Relaxed structures from a DFT study of these cases:
- an O vacancy with added F near the interface of amorphous Al2O3 on amorphous InGaZnO4
- an O vacancy near the interface of amorphous Al2O3 on amorphous InGaZnO4

They can include metastable forms and reference structures, such as a clean host or a free molecule. Learned potentials proposed many of the starting structures, and made any amorphous part.

A periodic cell (Al52FGa20In20O157Zn20, charge +1), relaxed in r2SCAN:
270
Lattice="11 0 0 0 11 0 0 0 25.6374" pbc="T T T"
O 7.562 9.479 0.228
O 0.276 9.913 0.24
Ga 8.301 3.751 0.297
In 2.572 3.947 0.487
Zn 6.94 0.258 0.675
Zn 3.543 0.553 0.678
O 5.726 7.18 0.699
In 9.403 9.083 1.04
Ga 5.684 5.287 1.086
O 8.963 5.324 1.1
In 3.576 7.507 1.072
O 1.384 7.713 1.139
O 5.842 3.231 1.181
In 10.942 6.139 1.162
O 3.831 5.386 1.313
O 9.085 2.649 1.588
Zn 10.988 2.891 1.623
O 3.338 9.824 1.594
O 0.418 0.969 1.732
O 3.095 2.215 1.663
Zn 1.462 9.633 1.838
O 0.926 4.465 2.191
O 5.832 0.31 2.368
O 8.787 10.607 2.447
O 9.626 7.545 2.544
Ga 5.793 2.143 2.594
O 6.375 5.519 2.903
Zn 8.449 5.807 2.953
Ga 10.367 0.296 3.06
O 4.27 7.7 3.084
Ga 2.835 2.047 3.454
Zn 8.85 2.863 3.475
O 0.39 9.725 3.502
In 4.25 9.883 3.487
O 1.039 6.721 3.736
O 7.147 2.127 3.862
O 4.598 2.714 3.931
Zn 4.988 4.701 4.043
Ga 1.317 4.877 3.975
Ga 10.721 7.985 3.977
In 7.351 10.921 4.093
O 2.906 0.381 4.166
O 9.382 4.535 4.22
In 6.029 7.326 4.235
Zn 2.868 7.117 4.283
O 1.633 3.014 4.42
O 6.014 9.377 4.44
O 10.119 1.462 4.463
O 3.191 5.186 4.593
O 7.884 6.823 5.015
Zn 1.581 10.234 5.029
O 2.912 8.854 5.112
O 8.723 10.048 5.449
Ga 5.69 2.402 5.54
Zn 0.017 3.006 5.662
O 6.198 4.221 5.701
O 10.579 8.095 5.786
O 6.539 0.851 5.926
O 0.799 4.909 5.904
In 8.3 4.88 5.946
O 4.992 6.877 6.056
In 9.702 0.574 6.415
In 2.715 3.997 6.368
In 8.591 8.204 6.543
O 4.086 2.308 6.601
Zn 0.248 6.531 6.733
O 0.769 10.757 6.723
O 9.389 2.751 6.813
In 3.824 8.332 6.916
Zn 2.665 0.928 7.126
O 1.345 2.518 7.193
Zn 5.465 5.496 7.325
O 4.102 10.412 7.309
O 9.318 6.189 7.361
O 1.696 7.687 7.605
In 6.332 10.803 7.659
O 7.019 8.792 7.792
Ga 0.769 9.303 7.897
F 7.385 4.402 7.954
O 3.923 4.496 8.009
O 8.46 0.375 8.126
Ga 4.396 2.716 8.549
O 6.097 1.915 8.615
In 8.137 2.461 8.561
O 10.1 9.032 8.671
In 0.316 3.072 8.924
O 4.177 8.322 9.027
O 3.301 1.186 9.113
Zn 8.718 5.539 9.113
O 5.902 6.093 9.183
Ga 3.851 10.217 9.218
O 1.929 9.768 9.337
O 10.933 1.126 9.545
O 9.451 3.793 9.6
Zn 2.241 7.57 9.557
In 6.291 8.125 9.65
O 5.684 10.406 9.768
In 9.375 10.883 9.992
Zn 1.635 0.503 10.138
O 1.768 3.923 10.053
O 8.326 7.067 10.243
Ga 10.006 7.909 10.2
Ga 4.707 5.286 10.33
O 4.567 3.419 10.367
O 0.476 6.869 10.358
Zn 6.104 1.263 10.536
O 8.077 1.482 10.577
O 3.216 6.412 10.753
Ga 2.939 2.994 11.234
O 9.785 9.372 11.347
In 1.241 5.328 11.641
O 2.184 1.401 11.699
In 9.181 2.785 11.806
O 3.395 9.37 11.803
O 5.915 8.498 11.925
O 5.469 5.94 11.977
Zn 7.552 6.285 12.003
Ga 4.241 7.525 11.951
O 5.215 1.233 12.215
O 10.957 3.668 12.248
O 8.138 4.528 12.377
Zn 4.999 10.336 12.401
O 2.882 4.237 12.555
O 10.132 1.028 12.77
Ga 0.953 1.253 13.05
O 8.318 7.764 13.218
Ga 9.819 8.956 13.158
Ga 2.308 9.111 13.313
Zn 4.39 4.928 13.438
O 0.566 8.27 13.414
O 3.29 7.351 13.487
O 0.588 5.615 13.646
Ga 5.942 2.04 13.667
O 7.806 2.174 13.717
Ga 6.706 8.449 13.764
O 1.56 10.744 13.9
O 5.899 3.844 13.992
Al 7.764 4.07 14.046
O 6.255 10.203 14.045
Al 0.072 3.991 14.057
O 1.01 2.514 14.329
Al 0.657 6.988 14.661
O 9.514 9.933 14.656
In 9.321 1.06 14.804
O 9.443 3.787 14.829
O 7.488 5.596 15.017
O 3.161 9.242 15.08
O 5.754 7.62 15.208
O 4.156 5.706 15.336
Al 3.679 7.518 15.316
O 5.327 1.46 15.351
O 10.23 7.244 15.639
Al 1.993 10.444 15.642
O 2.006 6.787 15.729
Al 6.186 10.937 15.658
O 3.091 3.414 15.824
Al 5.854 5.701 15.825
Al 1.43 2.528 16.078
O 0.678 4.272 16.069
Al 2.472 5.06 16.078
Al 8.656 6.501 16.052
Al 9.863 8.98 16.149
O 7.822 0.324 16.212
O 2.278 1.008 16.3
Al 4.613 2.768 16.402
O 8.199 8.25 16.362
O 0.527 9.661 16.36
O 10.553 1.873 16.466
Al 9.835 3.576 16.661
O 5.771 4.104 16.756
O 5.546 9.758 16.786
Al 6.53 8.229 16.931
O 8.09 2.803 17.235
O 8.935 5.141 17.183
O 3.979 7.671 17.289
O 6.662 6.399 17.358
Al 7.295 4.314 17.622
O 2.764 10.176 17.693
Al 7.903 1.15 17.774
O 2.534 5.22 17.849
O 4.319 1.946 17.921
Al 4.218 9.314 17.854
Al 2.659 1.066 18.139
O 1.555 2.586 18.054
Al 1.028 9.594 18.069
Al 2.751 6.883 18.332
O 10.331 3.515 18.492
O 10.181 9.097 18.481
O 6.493 0.534 18.648
Al 10.897 1.79 18.633
Al 1.168 4.311 18.633
O 1.389 7.959 18.562
O 9.334 0.807 18.742
O 6.749 8.507 18.713
O 0.885 0.207 18.823
O 0.128 5.753 18.873
Al 7.212 6.79 19.143
Al 9.468 5.051 19.204
O 7.476 4.748 19.327
O 8.953 6.843 19.314
Al 10.707 7.441 19.254
Al 5.131 1.524 19.47
O 4.564 9.352 19.639
Al 9.486 10.29 19.633
Al 6.392 9.974 19.795
O 3.353 0.903 19.883
O 3.468 6.746 19.946
O 1.883 4.249 20.34
O 5.96 6.397 20.35
O 0.452 1.917 20.441
O 5.996 2.812 20.455
O 8.006 10.171 20.509
Al 0.981 0.201 20.71
Al 4.852 7.77 20.745
Al 6.161 4.632 20.788
O 2.085 9.767 20.849
O 5.579 0.361 20.882
O 9.776 4.717 20.935
Al 3.771 10.49 20.945
O 0.114 7.487 20.986
Al 2.954 5.481 21.058
O 10.46 10.347 21.06
Al 1.3 3.004 21.47
O 6.205 8.785 21.469
O 4.383 4.585 21.643
Al 6.6 1.667 21.82
Al 0.059 5.793 21.803
Al 1.672 8.177 21.766
O 3.619 8.232 22.014
Al 7.597 9.621 22.139
O 8.269 2.344 22.248
O 1.825 6.284 22.154
O 7.194 4.86 22.303
Al 8.88 4.197 22.384
O 0.998 0.469 22.529
O 2.694 2.458 22.496
O 0.436 3.977 22.633
O 3.875 10.935 22.761
Al 4.143 3.373 22.916
Al 10.613 10.237 22.858
O 6.993 0.105 23.017
O 9.066 9.079 22.992
O 5.613 2.404 23.13
O 9.792 5.943 23.087
Al 2.47 0.854 23.302
O 0.77 8.856 23.273
O 5.031 6.439 23.648
Al 4.145 7.906 23.642
Al 6.585 5.755 23.715
Al 9.28 7.463 23.761
Al 5.353 10.825 23.751
Al 8.701 1.717 23.868
O 10.001 0.531 24.184
O 9.316 3.543 24.207
O 7.585 7.162 24.203
Al 0.101 3.939 24.326
O 5.356 9.12 24.267
O 4.058 3.474 24.687
O 2.827 8.047 24.774
O 2.149 0.537 24.965
Al 5.714 2.648 25.02
Al 1.043 8.394 25.011
O 6.695 4.6 25.101
O 5.197 0.813 25.239
O 7.501 1.955 25.18
O 0.991 5.152 25.22
O 10.266 7.661 25.232
Al 6.554 8.21 25.211
O 0.594 2.581 25.341
Al 0.442 0.744 25.492

A periodic cell (Al52FGa20In20O157Zn20, charge +1), relaxed in r2SCAN:
270
Lattice="11 0 0 0 11 0 0 0 25.6374" pbc="T T T"
O 7.564 9.485 0.238
Ga 8.298 3.747 0.297
O 0.275 9.921 0.251
In 2.573 3.954 0.49
Zn 6.933 0.26 0.684
Zn 3.54 0.556 0.672
O 5.725 7.189 0.696
Ga 5.686 5.297 1.081
O 8.97 5.327 1.076
In 3.579 7.517 1.074
O 1.389 7.721 1.143
In 9.405 9.095 1.053
O 5.849 3.24 1.183
In 10.947 6.147 1.155
O 3.834 5.392 1.322
O 9.072 2.663 1.611
Zn 10.979 2.899 1.634
O 3.333 9.836 1.6
O 0.408 0.976 1.75
O 3.102 2.219 1.657
Zn 1.457 9.639 1.851
O 0.913 4.479 2.193
O 5.837 0.32 2.378
O 9.628 7.544 2.542
O 8.787 10.611 2.476
Ga 5.789 2.15 2.594
O 6.381 5.547 2.899
Zn 8.442 5.812 2.91
Ga 10.364 0.309 3.091
O 4.276 7.718 3.085
Ga 2.846 2.05 3.447
Zn 8.847 2.872 3.501
O 0.384 9.728 3.514
In 4.254 9.903 3.488
O 1.037 6.724 3.748
O 7.132 2.146 3.879
O 4.6 2.73 3.928
Zn 4.978 4.725 4.021
Ga 1.312 4.88 3.981
Ga 10.711 7.984 3.987
In 7.37 10.94 4.133
O 2.91 0.392 4.182
O 9.333 4.561 4.235
In 6.032 7.366 4.236
Zn 2.867 7.127 4.28
O 1.631 3.015 4.386
O 10.091 1.47 4.5
O 6.005 9.419 4.469
O 3.184 5.193 4.593
O 7.894 6.928 5.012
Zn 1.587 10.229 5.033
O 2.923 8.858 5.115
Ga 5.734 2.426 5.526
O 8.75 10.056 5.478
Zn 0.075 2.936 5.66
O 6.19 4.268 5.671
O 10.591 8.078 5.797
O 0.793 4.875 5.91
In 8.239 5.025 5.908
O 6.615 0.9 5.976
O 4.996 6.874 6.044
In 2.741 3.996 6.365
In 9.748 0.525 6.502
O 4.148 2.321 6.597
In 8.627 8.243 6.607
Zn 0.249 6.504 6.732
O 0.787 10.719 6.733
In 3.834 8.325 6.916
O 9.646 2.62 7.039
Zn 2.733 0.914 7.108
O 1.449 2.477 7.164
Zn 5.458 5.497 7.319
O 4.123 10.401 7.317
O 9.302 6.194 7.377
O 1.713 7.654 7.598
In 6.332 10.797 7.676
O 6.993 8.775 7.789
F 7.43 4.331 7.871
Ga 0.782 9.266 7.898
O 3.929 4.5 8.018
O 8.437 0.32 8.185
Ga 4.402 2.708 8.549
O 6.096 1.903 8.646
In 8.135 2.42 8.595
O 10.096 8.983 8.632
In 0.249 3.026 8.814
O 4.19 8.296 9.022
O 3.32 1.163 9.116
Zn 8.666 5.507 9.12
O 5.944 6.047 9.175
Ga 3.855 10.192 9.237
O 1.936 9.74 9.336
O 10.923 1.087 9.513
Zn 2.242 7.541 9.55
O 9.412 3.783 9.642
In 6.295 8.103 9.653
O 5.68 10.383 9.789
O 1.685 3.881 10.007
Zn 1.632 0.5 10.103
In 9.364 10.89 10.06
O 8.313 7.058 10.242
Ga 9.997 7.886 10.176
Ga 4.708 5.268 10.313
O 0.47 6.853 10.347
O 4.536 3.406 10.361
Zn 6.081 1.247 10.553
O 8.055 1.472 10.615
O 3.22 6.391 10.736
Ga 2.885 2.988 11.187
O 9.79 9.338 11.338
In 1.196 5.293 11.615
O 2.168 1.385 11.68
In 9.172 2.799 11.8
O 3.398 9.352 11.792
Ga 4.235 7.501 11.946
O 5.914 8.472 11.932
O 5.46 5.917 11.967
Zn 7.539 6.279 12.007
O 5.203 1.213 12.231
O 10.953 3.642 12.268
O 8.132 4.529 12.39
Zn 5 10.314 12.402
O 2.851 4.225 12.52
O 10.117 1.007 12.744
Ga 0.938 1.244 13.031
O 8.314 7.751 13.222
Ga 9.818 8.935 13.155
Ga 2.305 9.102 13.303
Zn 4.362 4.896 13.421
O 0.565 8.26 13.41
O 3.285 7.343 13.482
O 0.574 5.605 13.635
Ga 5.934 2.029 13.672
O 7.797 2.168 13.727
Ga 6.702 8.434 13.769
O 1.554 10.736 13.886
O 5.884 3.834 13.991
O 6.254 10.188 14.049
Al 0.07 3.981 14.072
Al 7.754 4.059 14.053
O 0.988 2.485 14.333
O 9.509 9.924 14.646
Al 0.654 6.975 14.652
In 9.319 1.053 14.795
O 9.434 3.778 14.837
O 7.479 5.585 15.022
O 3.151 9.233 15.076
O 5.747 7.607 15.211
O 4.146 5.693 15.326
Al 3.67 7.508 15.311
O 5.324 1.448 15.358
O 10.226 7.237 15.63
Al 1.981 10.437 15.628
O 1.999 6.775 15.724
Al 6.186 10.926 15.66
O 3.084 3.401 15.819
Al 5.842 5.691 15.823
Al 8.655 6.491 16.047
Al 1.423 2.514 16.076
O 0.675 4.262 16.054
Al 2.467 5.049 16.074
Al 9.857 8.972 16.138
O 7.823 0.316 16.213
O 2.27 0.995 16.301
Al 4.607 2.758 16.403
O 8.195 8.239 16.36
O 0.518 9.656 16.358
O 10.543 1.865 16.473
Al 9.821 3.565 16.665
O 5.761 4.096 16.758
O 5.544 9.747 16.788
Al 6.525 8.217 16.933
O 8.081 2.801 17.241
O 8.932 5.137 17.186
O 3.972 7.662 17.287
O 6.653 6.388 17.362
Al 7.286 4.315 17.623
O 2.76 10.168 17.701
Al 7.899 1.146 17.774
O 2.527 5.212 17.846
O 4.311 1.939 17.922
Al 4.213 9.305 17.853
Al 2.653 1.056 18.139
O 1.55 2.58 18.051
Al 1.022 9.588 18.068
Al 2.745 6.875 18.331
O 10.328 3.511 18.492
O 10.18 9.093 18.489
O 6.488 0.53 18.648
Al 10.892 1.784 18.63
Al 1.165 4.303 18.639
O 1.384 7.952 18.561
O 9.328 0.804 18.746
O 6.747 8.5 18.714
O 0.88 0.202 18.823
O 0.127 5.747 18.881
Al 7.21 6.785 19.145
Al 9.465 5.047 19.206
O 7.472 4.744 19.331
O 8.95 6.838 19.317
Al 10.704 7.437 19.257
Al 5.125 1.519 19.47
O 4.562 9.347 19.64
Al 9.483 10.287 19.635
Al 6.389 9.97 19.794
O 3.348 0.898 19.887
O 3.465 6.741 19.945
O 1.884 4.244 20.343
O 0.451 1.915 20.439
O 5.957 6.394 20.353
O 5.989 2.809 20.456
O 8.003 10.166 20.509
Al 0.979 0.199 20.709
Al 4.849 7.767 20.745
Al 6.158 4.63 20.789
O 5.576 0.358 20.884
O 9.773 4.716 20.94
O 2.08 9.764 20.853
Al 3.767 10.484 20.947
O 0.11 7.486 20.99
Al 2.952 5.478 21.06
O 10.456 10.349 21.064
Al 1.298 2.999 21.473
O 6.202 8.782 21.473
O 4.382 4.585 21.647
Al 6.597 1.666 21.819
Al 0.056 5.791 21.806
Al 1.668 8.176 21.768
O 3.617 8.232 22.015
Al 7.596 9.619 22.14
O 8.265 2.343 22.248
O 1.823 6.283 22.155
O 7.193 4.86 22.305
Al 8.876 4.193 22.386
O 0.995 0.472 22.528
O 2.692 2.458 22.501
O 0.434 3.974 22.636
O 3.871 10.934 22.766
Al 4.142 3.372 22.918
Al 10.61 10.24 22.86
O 6.996 0.108 23.019
O 9.065 9.081 22.995
O 5.61 2.401 23.133
O 9.794 5.944 23.095
Al 2.466 0.854 23.303
O 0.769 8.86 23.277
O 5.031 6.446 23.65
Al 4.147 7.914 23.642
Al 6.586 5.761 23.714
Al 9.283 7.465 23.766
Al 5.354 10.833 23.75
Al 8.696 1.713 23.866
O 9.999 0.532 24.189
O 9.313 3.54 24.206
O 7.587 7.166 24.206
Al 0.098 3.941 24.328
O 5.359 9.128 24.268
O 4.059 3.479 24.69
O 2.83 8.059 24.777
O 2.141 0.543 24.967
Al 5.714 2.654 25.022
Al 1.045 8.405 25.015
O 6.692 4.604 25.099
O 5.198 0.817 25.242
O 7.502 1.958 25.185
O 0.997 5.153 25.217
O 10.268 7.671 25.237
Al 6.558 8.218 25.211
O 0.583 2.586 25.354
Al 0.436 0.751 25.502

A periodic cell (Al52FGa20In20O157Zn20, charge +2, net moment 1 μB), relaxed in r2SCAN:
270
Lattice="11 0 0 0 11 0 0 0 25.6374" pbc="T T T"
O 7.559 9.49 0.235
Ga 8.298 3.752 0.297
O 0.271 9.925 0.25
In 2.575 3.958 0.494
Zn 6.944 0.269 0.691
Zn 3.539 0.561 0.676
O 5.718 7.193 0.693
In 9.4 9.1 1.045
Ga 5.685 5.301 1.076
O 8.97 5.331 1.081
In 3.575 7.52 1.073
O 5.849 3.247 1.181
In 10.947 6.152 1.16
O 1.387 7.727 1.15
O 3.834 5.393 1.336
O 9.074 2.665 1.608
Zn 10.98 2.906 1.631
O 3.321 9.848 1.611
O 3.104 2.223 1.666
O 0.412 0.982 1.75
Zn 1.447 9.646 1.852
O 0.913 4.482 2.202
O 5.829 0.328 2.384
O 9.615 7.558 2.544
O 8.769 10.633 2.454
Ga 5.768 2.16 2.59
O 6.375 5.556 2.897
Zn 8.438 5.825 2.908
Ga 10.346 0.324 3.074
O 4.262 7.726 3.085
Ga 2.832 2.058 3.453
Zn 8.831 2.889 3.489
O 0.364 9.743 3.514
In 4.237 9.914 3.495
O 1.008 6.729 3.76
O 7.116 2.167 3.874
O 4.585 2.747 3.929
Zn 4.951 4.741 3.994
Ga 1.296 4.885 3.989
Ga 10.693 8.001 3.989
In 7.345 10.948 4.109
O 2.91 0.412 4.212
O 9.332 4.567 4.238
In 6.019 7.374 4.221
Zn 2.84 7.139 4.259
O 1.627 3.023 4.409
O 10.085 1.487 4.489
O 5.984 9.427 4.487
O 3.169 5.21 4.602
O 7.885 6.932 4.992
Zn 1.568 10.246 5.024
O 2.895 8.866 5.106
O 8.732 10.053 5.437
Ga 5.729 2.445 5.51
Zn 0.072 2.951 5.672
O 6.172 4.289 5.668
O 10.578 8.098 5.808
O 0.785 4.883 5.925
In 8.222 5.032 5.896
O 6.612 0.92 5.967
O 4.997 6.887 6.041
In 9.731 0.53 6.445
In 2.738 4.017 6.373
O 4.146 2.344 6.603
In 8.6 8.245 6.57
Zn 0.227 6.511 6.726
O 0.771 10.738 6.732
In 3.817 8.327 6.893
Zn 2.728 0.931 7.089
O 9.662 2.615 7.057
O 1.456 2.503 7.202
Zn 5.45 5.493 7.293
O 4.109 10.406 7.3
O 9.278 6.197 7.378
O 1.7 7.66 7.593
In 6.313 10.792 7.639
O 6.996 8.782 7.781
F 7.427 4.301 7.857
Ga 0.775 9.272 7.877
O 8.429 0.311 8.127
O 3.923 4.514 8.052
Ga 4.397 2.703 8.547
In 8.123 2.393 8.577
O 6.084 1.891 8.652
O 10.101 8.996 8.657
In 0.22 3.028 8.824
O 4.178 8.291 9.006
O 3.315 1.164 9.119
Zn 8.634 5.487 9.109
O 5.965 6.049 9.15
Ga 3.844 10.196 9.21
O 1.93 9.752 9.326
Zn 2.255 7.576 9.537
O 10.901 1.116 9.594
In 6.291 8.107 9.631
O 9.363 3.749 9.678
O 5.668 10.359 9.765
In 9.371 10.815 9.958
Zn 1.626 0.511 10.1
O 1.6 3.864 10.122
O 8.324 7.043 10.244
Ga 10.004 7.872 10.189
Ga 4.714 5.266 10.264
O 4.52 3.409 10.366
O 0.501 6.877 10.361
Zn 6.061 1.195 10.534
O 8.037 1.366 10.587
O 3.229 6.391 10.728
Ga 2.893 2.985 11.211
O 9.795 9.336 11.34
In 1.319 5.399 11.637
O 2.169 1.383 11.694
In 9.075 2.686 11.793
O 3.402 9.338 11.803
O 5.485 5.904 11.93
Ga 4.261 7.501 11.938
O 5.926 8.47 11.933
Zn 7.545 6.28 11.995
O 5.202 1.205 12.224
O 10.788 3.753 12.331
O 8.243 4.547 12.409
Zn 5 10.306 12.413
O 2.855 4.225 12.553
O 10.167 1.067 12.773
Ga 0.994 1.187 13.078
Ga 9.819 8.917 13.144
O 8.319 7.739 13.22
Ga 2.318 9.076 13.312
Zn 4.395 4.911 13.41
O 0.573 8.248 13.406
O 3.299 7.3 13.464
O 0.529 5.613 13.604
Ga 5.945 2.025 13.656
O 7.819 2.163 13.688
Ga 6.714 8.434 13.773
O 5.93 3.839 13.932
O 1.573 10.701 13.928
O 6.264 10.189 14.048
Al 7.781 4.068 14.067
Al 0.071 4.021 14.198
O 1.024 2.533 14.274
O 9.523 9.919 14.63
Al 0.647 6.974 14.655
In 9.326 1.039 14.804
O 9.421 3.773 14.878
O 7.489 5.592 15.019
O 3.176 9.205 15.064
O 5.755 7.605 15.21
O 5.346 1.459 15.346
O 4.17 5.68 15.323
Al 3.691 7.489 15.304
O 10.224 7.223 15.638
O 2.013 6.754 15.689
Al 2.021 10.401 15.678
Al 6.19 10.925 15.66
O 3.101 3.394 15.815
Al 5.862 5.701 15.832
O 0.699 4.275 16.006
Al 1.437 2.515 16.059
Al 2.499 5.044 16.072
Al 8.649 6.489 16.076
Al 9.864 8.967 16.129
O 7.829 0.315 16.21
O 2.275 0.996 16.284
O 10.558 1.872 16.43
Al 4.619 2.752 16.406
O 8.201 8.248 16.358
O 0.523 9.638 16.361
Al 9.777 3.528 16.701
O 5.777 4.092 16.742
O 5.543 9.746 16.784
Al 6.536 8.225 16.939
O 8.925 5.12 17.197
O 8.076 2.783 17.257
O 3.977 7.649 17.283
O 6.674 6.392 17.359
Al 7.282 4.302 17.643
O 2.758 10.152 17.651
Al 7.902 1.124 17.786
O 2.529 5.208 17.841
O 4.318 1.93 17.918
Al 4.215 9.294 17.853
O 1.55 2.585 18.035
Al 2.654 1.055 18.134
Al 1.015 9.577 18.078
Al 2.756 6.867 18.343
O 10.328 3.495 18.493
O 10.191 9.087 18.503
O 6.489 0.518 18.648
O 1.393 7.941 18.559
O 9.348 0.791 18.736
Al 10.91 1.779 18.659
Al 1.177 4.301 18.654
O 6.754 8.5 18.715
O 0.904 0.203 18.817
O 0.127 5.735 18.873
Al 9.467 5.042 19.218
Al 7.215 6.786 19.157
O 7.474 4.739 19.34
O 8.956 6.832 19.314
Al 10.712 7.427 19.262
Al 5.127 1.51 19.474
O 4.558 9.339 19.634
Al 9.485 10.278 19.645
Al 6.388 9.962 19.805
O 3.351 0.883 19.874
O 3.47 6.732 19.953
O 1.891 4.239 20.348
O 0.466 1.913 20.442
O 5.958 6.39 20.353
O 5.99 2.803 20.455
O 8.004 10.172 20.514
Al 0.991 0.193 20.716
Al 6.154 4.624 20.799
Al 4.851 7.761 20.753
O 2.082 9.756 20.846
O 5.574 0.351 20.883
O 9.78 4.71 20.945
O 0.117 7.476 20.991
Al 3.77 10.475 20.953
Al 2.957 5.475 21.074
O 10.464 10.351 21.064
Al 1.305 2.998 21.485
O 6.207 8.781 21.462
O 4.387 4.58 21.651
Al 6.599 1.661 21.825
Al 0.061 5.787 21.821
Al 1.67 8.173 21.775
O 3.62 8.239 22.015
Al 7.596 9.62 22.146
O 8.266 2.344 22.25
O 1.829 6.283 22.165
O 7.193 4.861 22.307
Al 8.874 4.194 22.391
O 1.003 0.471 22.529
O 2.699 2.455 22.503
O 0.445 3.979 22.642
O 3.873 10.933 22.767
Al 4.145 3.372 22.925
Al 10.612 10.242 22.864
O 6.992 0.107 23.019
O 9.068 9.083 22.995
O 5.612 2.399 23.135
O 9.793 5.944 23.097
Al 2.471 0.853 23.308
O 0.771 8.861 23.277
O 5.029 6.447 23.641
Al 4.145 7.915 23.645
Al 6.585 5.765 23.714
Al 9.282 7.466 23.768
Al 5.353 10.835 23.758
Al 8.701 1.718 23.87
O 10.004 0.537 24.187
O 9.316 3.543 24.207
O 7.584 7.172 24.204
Al 0.101 3.946 24.334
O 5.357 9.128 24.266
O 4.061 3.482 24.695
O 2.827 8.06 24.779
O 2.142 0.544 24.971
Al 5.716 2.653 25.024
Al 1.043 8.407 25.018
O 6.695 4.611 25.1
O 5.199 0.819 25.249
O 7.504 1.961 25.186
O 0.998 5.158 25.225
O 10.269 7.673 25.238
Al 6.555 8.222 25.212
O 0.587 2.59 25.355
Al 0.437 0.755 25.503
